Relaxed structures from a DFT study of C on O's site in a stack of amorphous HfO2 between W(110) electrodes with 6.2 more O per nm²

They can include metastable forms and reference structures, such as a clean host or a free molecule. Learned potentials proposed many of the starting structures, and made any amorphous part.

A periodic cell (CHf52O117W80), relaxed in r2SCAN:
250
Lattice="10.3903 0 0 -0.9665 10.9352 0 -1.0394 0.0606 28.8357" pbc="T T T"
W 0.128 1.972 0.026
W 7.894 2.51 0.019
W 7.681 5.32 0.012
W 7.145 10.763 0.019
W 2.529 3.995 0.05
W -0.11 4.739 0.31
W 0.87 8.465 2.128
W 5.955 9.814 2.147
W 3.275 10.523 2.121
W 1.587 0.258 2.175
W 9.333 0.928 2.224
W 6.657 1.611 2.218
W 4.009 2.299 2.161
W 1.368 2.953 2.238
W 6.447 4.335 2.213
W 3.782 5.028 2.214
W 8.823 6.442 2.222
W 6.192 7.085 2.166
W 3.543 7.792 2.161
W 8.605 9.129 2.162
W 9.079 3.643 2.276
W 1.126 5.748 2.254
W 5.447 0.597 4.41
W 5.201 3.329 4.45
W 2.557 4.016 4.444
W 4.973 6.07 4.418
W 2.317 6.764 4.435
W -0.359 7.433 4.444
W 7.382 8.116 4.419
W 4.719 8.812 4.396
W 2.064 9.489 4.424
W -0.586 10.16 4.429
W 7.148 10.839 4.441
W 2.787 1.275 4.455
W 0.135 1.955 4.482
W 7.867 2.637 4.47
W -0.113 4.687 4.459
W 7.613 5.374 4.451
W 6.673 1.616 6.643
W 1.074 5.706 6.646
W 3.545 7.764 6.623
W 0.836 8.48 6.63
W 3.277 10.5 6.646
W 9.339 0.905 6.7
W 3.984 2.315 6.682
W 1.353 2.995 6.713
W 9.085 3.679 6.742
W 6.434 4.34 6.684
W 3.789 5.014 6.68
W 8.829 6.377 6.735
W 6.19 7.081 6.665
W 8.586 9.115 6.7
W 5.946 9.788 6.664
W 1.611 0.27 6.782
W 2.257 6.769 8.606
W 5.448 0.617 8.742
W 0.375 1.92 8.824
W 4.978 6.076 8.85
W 2.031 9.519 8.773
W 7.945 2.606 8.88
W 5.345 3.279 8.899
W 2.572 4.057 8.909
W -0.26 7.223 8.896
W 4.732 8.697 8.899
W 7.153 10.888 8.865
W 7.309 8 8.979
W -0.806 9.836 8.987
W 7.55 5.383 9.068
C 1.666 0.213 9.161
W -0.106 4.483 9.213
W 3.19 1.477 9.464
O 3.27 5.781 10.116
O 5.418 10.341 10.143
O 7.919 9.589 10.287
O 8.396 4.032 10.386
O 5.81 4.787 10.419
O 8.215 1.325 10.544
O 3.677 3.249 10.465
O 3.295 8.843 10.509
O 7.811 6.807 10.608
O 0.397 3.06 10.731
O 0.068 6.371 10.819
O 3.151 0.704 11.35
Hf 1.715 7.687 11.369
Hf 6.801 2.866 11.533
O -0.023 8.822 11.605
Hf 3.851 10.539 11.739
Hf 4.098 4.959 11.865
Hf 6.96 10.655 11.922
O 6.234 1.028 12.137
Hf 9.054 7.314 12.149
Hf 0.552 10.695 12.163
O -0.464 0.331 12.382
O 5.429 9.296 12.507
Hf -0.093 2.529 12.573
O 2.586 6.316 12.564
O 2.286 9.317 12.729
O 8.268 2.653 12.902
O 5.504 3.683 12.885
O 7.931 8.95 12.921
O 1.663 1.665 13.086
O 5.152 6.187 13.191
O 3.015 3.959 13.272
O 0.076 6.675 13.516
O 7.828 6.518 13.652
Hf 6.155 7.898 13.748
O 4.254 0.421 13.841
O -0.017 4.175 13.764
O 0.282 9.983 14.118
O 7.761 0.195 14.205
Hf 1.693 5.335 14.159
Hf 3.234 2.148 14.287
O -0.429 1.498 14.595
Hf 8.703 10.257 14.578
Hf 5.449 4.799 14.727
Hf 2.264 9.823 14.758
Hf 8.041 2.248 14.919
O 7.346 4.171 14.926
Hf 9.155 5.639 14.928
O 4.516 8.732 14.951
O 7.148 8.907 15.304
O 1.949 3.279 15.547
O 3.486 5.559 15.492
O 4.677 3.04 15.555
O 2.35 0.769 15.701
O 5.836 6.653 15.819
O 2.178 8.035 15.816
Hf 5.555 10.295 15.846
O 0.653 5.674 15.892
O -1.07 7.641 15.965
O 6.692 1.392 16.189
Hf 0.584 1.896 16.371
O 9.229 3.01 16.401
O 3.518 10.448 16.461
O -1.549 10.883 16.503
Hf 3.937 7.374 16.624
O 8.264 5.591 16.842
Hf 7.461 7.526 16.938
Hf 2.796 4.321 17.233
Hf 0.653 7.418 17.173
O 0.645 9.541 17.382
Hf 5.455 2.437 17.477
O 6.174 9.274 17.456
Hf 2.968 0.097 17.666
O 4.862 4.466 17.724
O 2.573 6.308 17.713
O 0.847 3.427 17.802
O 3.463 2.134 17.956
Hf 9.226 4.253 18.064
O 7.294 3.277 18.177
O 1.069 0.998 18.305
O -0.015 5.854 18.446
O 8.683 8.239 18.52
Hf -1.116 10.227 18.476
O 5.803 0.644 18.629
O 4.089 8.445 18.59
O 6.528 6.793 18.711
O 8.439 0.102 19.038
O 1.237 7.849 19.172
O 2.485 4.333 19.304
Hf 6.14 4.856 19.345
Hf 5.737 9.787 19.424
O 2.293 10.71 19.584
Hf 7.716 1.924 19.735
Hf 1.431 2.618 19.735
O -0.795 2.702 19.706
O 8.144 5.153 19.744
O 5.62 2.82 19.802
Hf 1.282 5.848 19.994
Hf 2.749 8.576 20.131
Hf 8.105 7.161 20.192
Hf 4.668 1.13 20.418
O -0.631 9.928 20.378
O 6.665 8.586 20.826
O 3.079 2.271 20.947
O 4.197 9.91 20.869
O 6.862 0.632 20.982
O 2.838 6.663 21.027
O -0.388 6.804 21.005
O 0.801 4.134 21.157
O 5.837 5.272 21.222
O 0.827 1.471 21.584
O 7.754 2.955 21.628
O 1.783 9.208 21.863
Hf 0.096 10.283 22.108
Hf -0.621 3.015 22.186
O 7.739 6.904 22.408
O 4.851 1.138 22.481
O 4.114 8.112 22.798
Hf 6.899 1.367 22.946
Hf 2.428 2.31 22.943
Hf 6.971 4.894 22.873
Hf 6.111 8.153 22.909
Hf 3.471 10.061 22.888
O 9.114 4.801 23.036
Hf 3.318 6.182 23.017
Hf -0.568 6.752 23.005
O 2.65 0.256 23.231
O 8.928 1.301 23.2
O -0.92 8.895 23.18
O 5.706 10.154 23.333
O 3.025 4.214 23.444
O 1.403 6.724 23.488
O 5.411 6.154 23.579
O 6.281 3.204 23.693
O 0.6 2.653 23.842
O 0.794 0.113 24.926
O 3.631 10.174 24.912
O 3.008 2.079 24.981
O 6.213 8.186 24.987
O 6.779 1.175 25.108
Hf -0.755 1.413 25.116
O 7.252 5.298 25.142
O -0.852 7.019 25.059
O 3.341 6.372 25.195
O 1.089 8.975 25.179
O 7.826 10.449 25.244
Hf -0.985 9.155 25.289
Hf 1.823 10.975 25.381
O 8.693 3.154 25.458
O 0.956 4.952 25.543
Hf 2.81 4.032 25.648
Hf 5.782 10.136 25.644
O 4.826 4.334 25.727
Hf 1.428 7.013 25.706
Hf 6.515 3.142 25.758
Hf 5.476 6.328 25.801
Hf -1.18 5.067 26.176
O -0.035 0.985 27.329
O 0.072 6.608 27.267
O 4.771 7.606 27.349
O 2.833 0.14 27.38
O 5.275 2.286 27.442
O 2.478 2.959 27.439
O 7.31 4.09 27.392
O 2.127 8.212 27.441
O -0.636 9.083 27.365
O 4.6 10.38 27.412
O 7.017 9.617 27.459
O -0.271 3.75 27.624
W 1.725 1.272 28.724
W -1.246 7.442 28.729
W 6.48 7.969 28.718
W 3.743 8.772 28.712
W 1.089 9.474 28.734
W -1.637 10.289 28.717
W 4.464 0.588 28.752
W 4.132 3.378 28.83
W 4.119 6.014 28.807
W 1.461 6.689 28.811

A periodic cell (CHf52O117W80), relaxed in r2SCAN:
250
Lattice="10.3903 0 0 -0.9665 10.9352 0 -1.0394 0.0606 28.8357" pbc="T T T"
W 0.058 2.003 0.03
W 7.816 2.541 0.019
W 7.608 5.352 0.009
W 7.076 10.802 0.02
W 2.463 4.027 0.056
W -0.187 4.774 0.304
W 0.787 8.496 2.127
W 5.867 9.852 2.147
W 3.191 10.558 2.12
W 1.505 0.293 2.17
W 9.25 0.966 2.221
W 6.571 1.652 2.219
W 3.925 2.337 2.168
W 1.285 2.991 2.239
W 6.359 4.373 2.213
W 3.697 5.065 2.218
W 8.74 6.473 2.222
W 6.106 7.119 2.158
W 3.462 7.825 2.164
W 8.523 9.162 2.153
W 8.994 3.683 2.272
W 1.041 5.781 2.254
W 5.351 0.648 4.415
W 2.702 1.318 4.444
W 7.529 5.417 4.447
W 4.884 6.116 4.424
W 2.228 6.802 4.443
W -0.441 7.467 4.438
W 7.294 8.159 4.409
W 4.622 8.861 4.393
W 1.982 9.525 4.417
W -0.68 10.2 4.41
W 7.055 10.891 4.432
W 0.042 2.008 4.476
W 7.78 2.683 4.465
W 5.113 3.375 4.454
W 2.466 4.061 4.458
W -0.195 4.727 4.467
W 6.575 1.661 6.649
W 3.436 7.82 6.635
W 0.722 8.51 6.636
W 8.454 9.121 6.639
W 5.826 9.836 6.633
W 1.488 0.281 6.665
W 9.247 0.935 6.705
W 3.889 2.374 6.702
W 8.999 3.71 6.748
W 6.343 4.386 6.691
W 3.69 5.061 6.695
W 0.97 5.749 6.669
W 8.741 6.413 6.738
W 6.079 7.123 6.652
W 3.147 10.559 6.674
W 1.266 2.992 6.759
W 2.151 6.841 8.607
W 5.387 0.685 8.709
W 1.883 9.595 8.805
W -0.772 9.993 8.809
W 7.054 10.897 8.834
W 0.307 1.912 8.944
W 7.878 2.656 8.876
W 5.306 3.326 8.932
W 2.499 4.144 8.899
W 4.916 6.163 8.863
W 7.254 8.105 8.902
W 4.641 8.773 8.903
W 7.493 5.405 9.029
W -0.43 7.278 8.953
W -0.124 4.553 9.218
W 2.985 1.505 9.374
C 1.425 0.234 9.9
O 5.306 10.407 10.134
O 3.191 5.858 10.166
O 7.895 9.638 10.232
O 3.594 3.249 10.389
O 8.334 4.068 10.374
O 5.766 4.887 10.404
O 8.126 6.936 10.392
O 8.32 1.319 10.468
O 3.248 8.929 10.517
O 0.346 3.116 10.744
O 0.184 6.255 10.807
O 3.511 0.69 11.296
Hf 1.845 7.611 11.394
Hf 6.878 2.825 11.572
O 0.156 8.707 11.72
Hf 4.133 4.943 11.857
Hf 3.983 10.436 11.947
Hf 7.121 10.639 11.91
Hf 0.751 10.692 12.025
O 6.38 0.979 12.158
Hf 9.214 7.259 12.172
O -0.354 0.283 12.412
O 5.616 9.211 12.455
Hf 0.024 2.463 12.591
O 2.689 6.282 12.647
O 5.564 3.651 12.844
O 2.427 9.244 12.795
O 8.379 2.594 12.889
O 8.069 8.891 12.908
O 1.821 1.597 13.015
O 5.248 6.143 13.177
O 3.102 3.905 13.28
O 7.935 6.447 13.624
O 0.171 6.583 13.558
Hf 6.294 7.836 13.749
O 0.077 4.099 13.793
O 4.384 0.35 13.909
O 7.851 0.147 14.21
Hf 1.788 5.263 14.203
O 0.367 9.903 14.165
Hf 3.331 2.093 14.302
Hf 8.829 10.221 14.546
O -0.317 1.468 14.59
Hf 5.524 4.76 14.715
Hf 2.285 9.761 14.796
Hf 8.129 2.188 14.918
O 7.423 4.11 14.896
Hf 9.241 5.558 14.941
O 4.633 8.675 14.927
O 7.266 8.856 15.303
O 4.792 2.98 15.523
O 3.583 5.513 15.506
O 2.05 3.24 15.553
O 2.431 0.743 15.707
O 5.935 6.597 15.803
O 2.27 7.966 15.809
Hf 5.636 10.243 15.822
O 0.745 5.592 15.932
O -0.976 7.552 15.994
O 6.773 1.338 16.195
Hf 0.662 1.854 16.38
O 9.3 2.969 16.397
O 3.587 10.362 16.489
O -1.468 10.863 16.495
Hf 4.041 7.347 16.622
O 8.318 5.526 16.84
Hf 7.544 7.476 16.937
Hf 0.751 7.366 17.183
Hf 2.841 4.306 17.262
O 6.211 9.206 17.439
O 0.723 9.493 17.37
Hf 5.519 2.392 17.462
Hf 3.04 0.056 17.674
O 4.912 4.415 17.718
O 2.674 6.296 17.716
O 0.907 3.38 17.807
O 3.532 2.096 17.952
Hf 9.284 4.21 18.066
O 7.346 3.228 18.176
O 1.131 0.958 18.313
O 0.058 5.805 18.449
O 8.711 8.207 18.545
Hf -1.069 10.191 18.458
O 5.853 0.616 18.639
O 4.148 8.423 18.629
O 6.565 6.746 18.691
O 8.48 0.058 19.029
O 1.286 7.809 19.188
O 2.504 4.315 19.324
Hf 6.197 4.808 19.333
Hf 5.761 9.747 19.41
O 2.337 10.678 19.592
Hf 7.759 1.88 19.739
Hf 1.455 2.587 19.746
O -0.752 2.668 19.702
O 8.2 5.119 19.722
O 5.666 2.794 19.815
Hf 1.293 5.822 20.038
Hf 8.098 7.123 20.2
Hf 2.794 8.545 20.155
Hf 4.703 1.11 20.419
O -0.574 9.929 20.362
O 6.672 8.555 20.828
O 4.231 9.899 20.881
O 6.9 0.612 20.998
O 3.098 2.239 20.953
O -0.385 6.786 21.01
O 2.861 6.634 21.052
O 0.824 4.107 21.185
O 5.923 5.29 21.2
O 0.838 1.46 21.609
O 7.786 2.941 21.63
O 1.807 9.201 21.869
Hf 0.119 10.276 22.1
Hf -0.606 3.007 22.213
O 7.751 6.907 22.431
O 4.867 1.129 22.484
O 4.118 8.11 22.801
Hf 6.985 4.898 22.888
Hf 6.114 8.149 22.917
Hf 3.484 10.06 22.894
Hf 6.915 1.363 22.95
Hf 2.438 2.304 22.952
Hf 3.317 6.185 23.045
Hf -0.566 6.76 23.011
O 9.125 4.802 23.059
O 2.657 0.25 23.245
O 8.937 1.302 23.226
O -0.916 8.908 23.174
O 5.712 10.149 23.346
O 3.018 4.214 23.452
O 1.4 6.732 23.502
O 5.409 6.149 23.575
O 6.287 3.204 23.687
O 0.611 2.654 23.871
O 3.628 10.155 24.919
O 0.793 0.124 24.958
O 3.021 2.078 24.989
O 6.201 8.184 24.999
O 6.749 1.176 25.114
Hf -0.756 1.42 25.146
O 7.241 5.306 25.149
O -0.867 7.031 25.057
O 3.328 6.382 25.21
O 1.076 8.98 25.182
Hf -0.996 9.169 25.283
O 7.814 10.458 25.258
Hf 1.824 10.972 25.387
O 8.67 3.158 25.47
O 0.938 4.964 25.554
Hf 2.793 4.033 25.651
O 4.811 4.342 25.715
Hf 1.41 7.022 25.721
Hf 5.758 10.141 25.651
Hf 6.49 3.144 25.756
Hf 5.456 6.338 25.821
Hf -1.2 5.08 26.158
O -0.098 1.017 27.333
O 0.023 6.631 27.27
O 4.714 7.641 27.344
O 2.763 0.169 27.386
O 5.198 2.307 27.447
O 2.403 2.983 27.437
O 7.242 4.104 27.401
O 2.067 8.252 27.45
O -0.697 9.109 27.365
O 4.537 10.411 27.414
O 6.954 9.654 27.466
O -0.332 3.784 27.632
W 4.402 0.629 28.749
W 1.659 1.31 28.725
W -1.313 7.473 28.726
W 6.411 8.002 28.717
W 3.683 8.808 28.712
W 1.022 9.512 28.736
W -1.702 10.316 28.717
W 4.054 3.411 28.831
W 4.044 6.05 28.795
W 1.401 6.728 28.815

A periodic cell (CHf52O117W80), relaxed in r2SCAN:
250
Lattice="10.3903 0 0 -0.9665 10.9352 0 -1.0394 0.0606 28.8357" pbc="T T T"
W 0.072 2.047 0.044
W 7.832 2.585 0.03
W 5.116 3.392 0.003
W 7.633 5.388 0.006
W 7.087 10.838 0.031
W 2.482 4.074 0.063
W -0.163 4.826 0.326
W 0.808 8.55 2.143
W 3.208 10.605 2.136
W 1.523 0.34 2.184
W 9.269 1.015 2.232
W 6.587 1.699 2.233
W 3.942 2.384 2.173
W 1.305 3.041 2.249
W 6.38 4.422 2.22
W 3.718 5.114 2.226
W 8.76 6.53 2.232
W 6.128 7.167 2.17
W 3.481 7.875 2.175
W 8.542 9.214 2.173
W 5.888 9.897 2.157
W 9.01 3.731 2.284
W 1.065 5.836 2.269
W 5.367 0.698 4.432
W 4.907 6.169 4.434
W 7.331 8.217 4.439
W 4.653 8.913 4.412
W 1.998 9.585 4.441
W -0.652 10.26 4.441
W 2.718 1.366 4.46
W 0.062 2.052 4.491
W 7.794 2.741 4.473
W 5.128 3.427 4.466
W 2.481 4.107 4.464
W -0.186 4.79 4.468
W 7.545 5.477 4.462
W 2.253 6.86 4.453
W -0.418 7.531 4.458
W 7.077 10.941 4.451
W 3.471 7.878 6.641
W 5.884 9.888 6.642
W 9.261 1.007 6.712
W 6.583 1.697 6.663
W 3.897 2.4 6.711
W 1.264 3.086 6.736
W 8.988 3.785 6.741
W 6.346 4.436 6.704
W 3.704 5.111 6.691
W 0.992 5.802 6.658
W 6.119 7.177 6.67
W 0.778 8.593 6.664
W 8.525 9.211 6.708
W 3.195 10.604 6.714
W 1.521 0.345 6.762
W 8.769 6.493 6.758
W 2.179 6.873 8.605
W 5.436 0.703 8.731
W 4.913 6.15 8.835
W 7.102 10.936 8.845
W 7.837 2.728 8.87
W 5.203 3.265 8.927
W 2.461 4.124 8.906
W -0.314 7.439 8.905
W 7.329 8.162 8.941
W 4.751 8.781 8.904
W 0.153 2.124 8.991
W 7.484 5.478 9.047
W 2.095 9.575 9.006
W -0.546 10.234 8.953
W 2.736 1.37 9.155
W -0.156 4.773 9.188
O 3.206 5.843 10.125
O 7.957 9.69 10.239
O 5.364 10.395 10.169
C 0.963 0.812 10.284
O 3.546 3.185 10.358
O 8.221 4.1 10.398
O 5.7 4.904 10.353
O 8.34 1.354 10.472
O 7.893 6.923 10.526
O 3.422 8.657 10.543
O 0.319 3.404 10.697
O 3.375 0.117 10.802
O 0.079 6.291 10.754
Hf 1.783 7.56 11.403
Hf 6.87 2.781 11.562
Hf 4.105 4.899 11.832
O 0.06 8.594 11.825
Hf 3.96 10.328 11.927
Hf 7.057 10.58 11.923
Hf 0.638 10.561 11.955
O 6.305 0.937 12.146
Hf 9.099 7.169 12.193
Hf 0.048 2.306 12.388
O -0.436 0.146 12.492
O 5.549 9.161 12.458
O 2.587 6.153 12.593
O 8.4 2.499 12.835
O 5.584 3.659 12.8
O 2.42 9.122 12.78
O 1.864 1.498 12.937
O 7.974 8.808 12.906
O 5.165 6.119 13.169
O 3.142 3.832 13.284
O 0.074 6.43 13.547
O 0.111 3.934 13.69
O 7.855 6.374 13.687
O 4.29 0.305 13.771
Hf 6.239 7.778 13.774
O 7.814 0.083 14.198
Hf 1.714 5.125 14.163
O 0.355 9.847 14.15
Hf 3.284 2.034 14.292
Hf 8.81 10.159 14.531
O -0.305 1.398 14.554
Hf 5.492 4.702 14.682
Hf 2.265 9.708 14.761
Hf 8.154 2.126 14.858
O 7.396 4.029 14.86
Hf 9.197 5.432 14.934
O 4.608 8.648 14.949
O 7.244 8.807 15.31
O 4.788 2.906 15.487
O 2.027 3.191 15.536
O 3.563 5.445 15.502
O 2.392 0.692 15.689
O 5.906 6.551 15.783
O 2.252 7.931 15.804
Hf 5.641 10.208 15.849
O 0.711 5.517 15.905
O -0.993 7.5 15.996
O 6.806 1.303 16.181
O 9.317 2.994 16.312
Hf 0.637 1.802 16.351
O 3.58 10.406 16.428
O -1.503 10.837 16.487
Hf 4.012 7.265 16.596
O 8.282 5.474 16.829
Hf 7.532 7.426 16.927
Hf 2.831 4.246 17.245
Hf 0.728 7.315 17.158
Hf 5.521 2.342 17.424
O 0.703 9.45 17.356
O 6.229 9.178 17.458
Hf 2.056 10.956 17.648
O 4.912 4.361 17.689
O 2.649 6.238 17.708
O 0.894 3.327 17.793
O 3.526 2.058 17.927
Hf 9.282 4.165 18.042
O 7.346 3.173 18.156
O 1.12 0.913 18.296
O 0.045 5.761 18.433
Hf -1.082 10.143 18.442
O 5.854 0.584 18.628
O 8.691 8.159 18.55
O 4.124 8.406 18.598
O 6.542 6.704 18.676
O 7.51 10.961 19.04
O 1.271 7.77 19.169
O 2.493 4.271 19.311
Hf 6.197 4.763 19.306
Hf 5.757 9.718 19.41
O 2.333 10.649 19.568
Hf 7.755 1.849 19.734
Hf 1.439 2.547 19.731
O -0.758 2.637 19.688
O 8.198 5.075 19.69
O 5.662 2.766 19.814
Hf 1.29 5.791 20.016
Hf 2.774 8.532 20.126
Hf 8.07 7.069 20.198
O -0.57 9.906 20.344
Hf 4.697 1.082 20.405
O 6.654 8.519 20.826
O 3.085 2.2 20.941
O 4.219 9.872 20.876
O 6.888 0.59 20.998
O 2.849 6.618 21.044
O -0.399 6.749 21.002
O 0.821 4.078 21.175
O 5.968 5.298 21.173
O 0.825 1.438 21.608
O 7.783 2.92 21.622
O 1.804 9.191 21.856
Hf 0.114 10.261 22.082
Hf -0.612 2.997 22.208
O 7.752 6.904 22.445
O 4.856 1.115 22.476
O 4.108 8.101 22.817
Hf 6.906 1.354 22.945
Hf 2.433 2.289 22.94
Hf 6.984 4.892 22.885
Hf 6.106 8.139 22.916
Hf 3.472 10.047 22.89
Hf 3.304 6.183 23.036
Hf -0.57 6.756 23.005
O 9.122 4.792 23.053
O 8.927 1.298 23.23
O -0.911 8.906 23.179
O 2.642 0.236 23.251
O 5.708 10.141 23.347
O 3.01 4.206 23.441
O 1.396 6.731 23.507
O 5.402 6.138 23.563
O 6.285 3.199 23.685
O 0.609 2.643 23.866
O 3.628 10.155 24.919
O 0.792 0.127 24.995
O 3.02 2.076 24.983
O 6.197 8.178 25
O 6.756 1.177 25.119
Hf -0.761 1.419 25.143
O 7.235 5.307 25.145
O -0.867 7.026 25.06
O 3.327 6.375 25.213
O 1.078 8.978 25.186
Hf -0.993 9.168 25.292
O 7.814 10.45 25.255
Hf 1.826 10.972 25.392
O 8.677 3.164 25.48
Hf 2.793 4.032 25.631
O 0.936 4.969 25.564
O 4.808 4.339 25.719
Hf 1.412 7.024 25.728
Hf 5.758 10.14 25.65
Hf 6.496 3.149 25.756
Hf 5.451 6.341 25.823
Hf -1.206 5.091 26.166
O -0.096 1.054 27.348
O 0.029 6.665 27.282
O 4.729 7.671 27.348
O 2.776 0.209 27.392
O 2.421 3.021 27.446
O 7.239 4.129 27.392
O -0.685 9.148 27.379
O 4.548 10.444 27.419
O 5.209 2.331 27.465
O 2.082 8.287 27.458
O 6.966 9.692 27.479
O -0.328 3.825 27.648
W 1.678 1.355 28.734
W -1.297 7.521 28.743
W 6.421 8.039 28.729
W 3.701 8.844 28.717
W 1.043 9.557 28.744
W -1.687 10.361 28.731
W 4.413 0.664 28.754
W 4.067 6.092 28.808
W 1.418 6.772 28.827

A periodic cell (CHf52O117W80), relaxed in r2SCAN:
250
Lattice="10.3903 0 0 -0.9665 10.9352 0 -1.0394 0.0606 28.8357" pbc="T T T"
W 0.063 2.037 0.04
W 7.826 2.571 0.019
W 5.102 3.371 0
W 7.077 10.828 0.028
W 2.471 4.054 0.06
W -0.173 4.81 0.325
W 0.798 8.527 2.142
W 3.2 10.59 2.137
W 1.512 0.321 2.179
W 9.255 0.996 2.23
W 6.582 1.68 2.226
W 3.935 2.363 2.173
W 1.295 3.018 2.245
W 6.37 4.395 2.213
W 3.707 5.093 2.219
W 8.747 6.504 2.228
W 6.116 7.145 2.16
W 3.472 7.857 2.173
W 8.531 9.193 2.161
W 5.878 9.88 2.158
W 9.001 3.714 2.276
W 1.056 5.812 2.268
W 5.366 0.679 4.431
W 5.127 3.409 4.449
W 7.543 5.444 4.449
W 4.897 6.148 4.421
W 2.244 6.834 4.448
W -0.427 7.5 4.441
W 7.307 8.191 4.42
W 4.638 8.894 4.405
W 1.997 9.561 4.432
W -0.666 10.229 4.417
W 7.067 10.921 4.444
W 2.719 1.345 4.457
W 0.057 2.035 4.483
W 7.789 2.71 4.478
W 2.48 4.086 4.46
W -0.185 4.755 4.466
W 3.457 7.857 6.636
W 0.747 8.543 6.645
W 8.482 9.158 6.645
W 1.51 0.308 6.675
W 9.264 0.969 6.7
W 6.596 1.687 6.671
W 3.928 2.385 6.709
W 6.355 4.41 6.689
W 3.706 5.087 6.682
W 0.981 5.778 6.66
W 8.758 6.44 6.734
W 6.098 7.152 6.651
W 5.838 9.877 6.659
W 3.183 10.601 6.732
W 1.271 3.028 6.756
W 9.019 3.734 6.76
W 2.166 6.859 8.6
W 1.895 9.609 8.837
W -0.729 10.037 8.816
W 7.082 10.919 8.838
W 5.41 0.661 8.863
W 7.91 2.67 8.894
W 5.343 3.354 8.931
W 2.516 4.196 8.86
W 4.924 6.182 8.852
W -0.4 7.293 8.946
W 7.292 8.111 8.882
W 4.676 8.752 8.925
W 0.316 1.907 8.972
W 7.509 5.408 9.025
W 2.958 1.553 9.142
W -0.105 4.576 9.233
C 1.512 0.257 9.971
O 3.189 5.875 10.171
O 7.97 9.652 10.207
O 5.462 10.336 10.179
O 3.613 3.243 10.308
O 8.338 4.081 10.396
O 5.771 4.921 10.378
O 8.105 6.928 10.394
O 8.369 1.32 10.485
O 3.321 8.868 10.534
O 4.164 0.734 10.644
O 0.354 3.117 10.755
O 0.174 6.198 10.794
Hf 1.845 7.583 11.363
Hf 6.919 2.783 11.581
O 0.088 8.592 11.711
Hf 4.132 4.917 11.822
Hf 4.011 10.422 11.939
Hf 7.106 10.558 11.893
Hf 0.579 10.54 12.022
O 6.447 0.941 12.201
Hf 9.174 7.145 12.172
O -0.373 0.19 12.432
O 5.584 9.174 12.462
Hf 0.085 2.414 12.579
O 2.694 6.279 12.644
O 2.335 9.335 12.707
O 5.556 3.621 12.805
O 1.924 1.456 12.874
O 8.445 2.562 12.877
O 8.036 8.803 12.896
O 3.059 3.854 13.211
O 5.246 6.105 13.156
O 0.153 6.512 13.565
O 7.918 6.371 13.652
O 4.374 0.347 13.828
O 0.112 4.034 13.777
Hf 6.28 7.787 13.756
O 7.873 0.084 14.212
Hf 1.802 5.231 14.182
O 0.339 9.79 14.212
Hf 3.325 2.073 14.268
O -0.267 1.397 14.564
Hf 8.812 10.138 14.586
Hf 5.541 4.722 14.69
Hf 2.277 9.757 14.77
Hf 8.16 2.126 14.884
O 7.424 4.036 14.872
Hf 9.252 5.487 14.943
O 4.62 8.66 14.904
O 7.265 8.798 15.315
O 4.809 2.922 15.456
O 2.063 3.191 15.527
O 3.586 5.47 15.472
O 2.427 0.691 15.664
O 5.93 6.568 15.77
O 2.287 7.969 15.799
Hf 5.636 10.209 15.815
O 0.772 5.543 15.925
O -0.96 7.515 16.033
O 6.785 1.296 16.161
O 9.324 2.938 16.341
Hf 0.674 1.796 16.368
O 3.589 10.389 16.452
O -1.489 10.826 16.505
Hf 4.063 7.328 16.613
O 8.307 5.477 16.807
Hf 7.549 7.427 16.957
Hf 2.812 4.292 17.25
Hf 0.781 7.331 17.177
Hf 5.501 2.337 17.395
O 6.167 9.162 17.43
O 0.706 9.449 17.39
O 4.901 4.349 17.666
O 2.708 6.287 17.686
Hf 2.058 10.951 17.678
O 0.924 3.331 17.771
O 3.524 2.06 17.928
Hf 9.306 4.163 18.025
O 7.316 3.161 18.13
O 1.128 0.913 18.294
O 0.095 5.752 18.412
Hf -1.093 10.12 18.477
O 5.851 0.631 18.647
O 6.483 6.679 18.62
O 8.605 8.163 18.623
O 4.107 8.441 18.628
O 7.493 10.953 19.026
Hf 6.223 4.739 19.249
O 1.271 7.771 19.205
O 2.459 4.311 19.314
Hf 5.737 9.733 19.409
O -0.753 2.625 19.605
O 8.228 5.056 19.578
O 2.329 10.67 19.587
Hf 7.761 1.859 19.728
Hf 1.427 2.564 19.731
O 5.664 2.823 19.887
Hf 1.229 5.807 20.065
Hf 2.777 8.527 20.175
Hf 7.935 6.992 20.279
Hf 4.693 1.115 20.417
O -0.554 9.969 20.36
O 6.584 8.519 20.834
O 3.071 2.225 20.944
O 4.205 9.908 20.883
O 6.9 0.599 20.999
O -0.482 6.734 21.006
O 6.254 5.509 21.094
O 2.829 6.606 21.064
O 0.779 4.079 21.179
O 0.809 1.479 21.63
O 7.824 2.919 21.614
O 1.785 9.215 21.87
Hf 0.107 10.306 22.111
Hf -0.608 3.014 22.277
O 4.859 1.147 22.48
O 7.75 6.988 22.537
O 4.067 8.127 22.806
Hf 6.918 1.37 22.939
Hf 7.004 4.944 22.942
Hf 6.066 8.165 22.928
Hf 3.462 10.082 22.898
Hf 2.43 2.319 22.954
Hf -0.584 6.815 23.021
O 9.111 4.835 23.082
Hf 3.273 6.21 23.07
O -0.905 8.941 23.193
O 2.643 0.267 23.25
O 8.931 1.302 23.259
O 5.692 10.16 23.35
O 2.99 4.232 23.443
O 5.371 6.144 23.524
O 1.373 6.767 23.521
O 6.293 3.224 23.66
O 0.611 2.669 23.91
O 3.612 10.178 24.924
O 0.78 0.144 24.974
O 3.022 2.095 24.986
O 6.136 8.189 25.011
O 6.734 1.19 25.108
O 7.215 5.338 25.137
O -0.881 7.053 25.076
Hf -0.777 1.428 25.189
O 3.307 6.394 25.227
O 1.069 9 25.202
Hf -1.002 9.189 25.306
O 7.797 10.462 25.273
Hf 2.778 0.057 25.399
O 8.653 3.182 25.458
O 0.918 4.985 25.565
Hf 6.467 3.151 25.747
Hf 2.77 4.045 25.656
O 4.791 4.348 25.698
Hf 1.389 7.04 25.747
Hf 5.739 10.154 25.663
Hf 5.425 6.348 25.847
Hf -1.225 5.098 26.176
O -0.099 1.048 27.338
O 0.008 6.655 27.291
O 2.765 0.195 27.393
O 2.401 3.001 27.439
O 7.226 4.122 27.374
O 4.703 7.664 27.359
O -0.691 9.142 27.383
O 4.534 10.435 27.421
O 5.201 2.326 27.451
O 2.065 8.273 27.464
O 6.947 9.671 27.476
O -0.342 3.812 27.64
W 1.667 1.34 28.734
W -1.31 7.51 28.748
W 6.411 8.025 28.726
W 3.681 8.831 28.725
W 1.025 9.543 28.748
W -1.696 10.348 28.736
W 4.399 0.649 28.76
W 6.583 5.437 28.829
W 4.055 6.071 28.796
W 1.405 6.753 28.829
